Relaxed structures from a DFT study of cleavage through a sheet of Si on Rh sites in the (111) plane of Rh (Fm-3m); 4.0 Si per nm² or 1 per 4 primitive cells of the plane, neutral cell, cut between atomic planes 2.19 Å apart

They can include metastable forms, forms that only their symmetry keeps from distorting, and reference structures, such as a clean host or a free molecule. Many lattices were held, and may come from another functional. Learned potentials proposed many of the starting structures, and made any amorphous part.

A slab (27 Rh and 1 Si atoms), relaxed in r2SCAN with the first 4 atoms held:
28
Lattice="5.3743 0 0 2.6871 4.6543 0 0 0 25.7" pbc="T T F"
Rh 1.344 0.776 12.832
Rh 4.031 0.776 12.832
Rh 2.687 3.103 12.832
Rh 5.374 3.103 12.832
Rh 1.344 0.776 6.294
Rh 4.031 0.772 6.299
Rh 2.684 3.105 6.299
Rh 5.378 3.104 6.299
Rh 2.69 1.552 8.441
Rh 5.372 1.553 8.441
Rh 4.031 3.876 8.441
Rh 6.718 3.878 8.442
Rh 0.001 0 10.62
Rh 2.687 0 10.62
Rh 1.343 2.326 10.62
Rh 4.031 2.327 10.632
Rh 2.688 1.55 15.046
Rh 5.376 1.552 15.046
Rh 4.029 3.879 15.046
Rh 6.718 3.878 14.992
Rh 2.686 0.016 17.236
Rh 4.031 2.327 17.222
Rh 6.705 2.317 17.236
Rh 2.702 4.647 17.236
Si 1.344 0.776 19.285
Rh 4.187 0.783 19.39
Rh 2.615 2.964 19.39
Rh 5.29 3.235 19.39

A periodic cell of the crystal with a sheet of the guest (Rh27Si), relaxed in r2SCAN:
{"group": "R-3m", "cell": {"a": 5.374, "c": 46.021}, "sites": [["Rh", "6c", 0, 0, 0.1428], ["Rh", "6c", 0, 0, 0.2856], ["Rh", "6c", 0, 0, 0.4286], ["Rh", "9e", 0, 0.5, 0], ["Rh", "18h", 0.0002, 0.5001, 0.1428], ["Rh", "18h", 0.0003, 0.5001, 0.5716], ["Rh", "18h", 0.0021, 0.501, 0.7134], ["Si", "3a", 0, 0, 0]]}
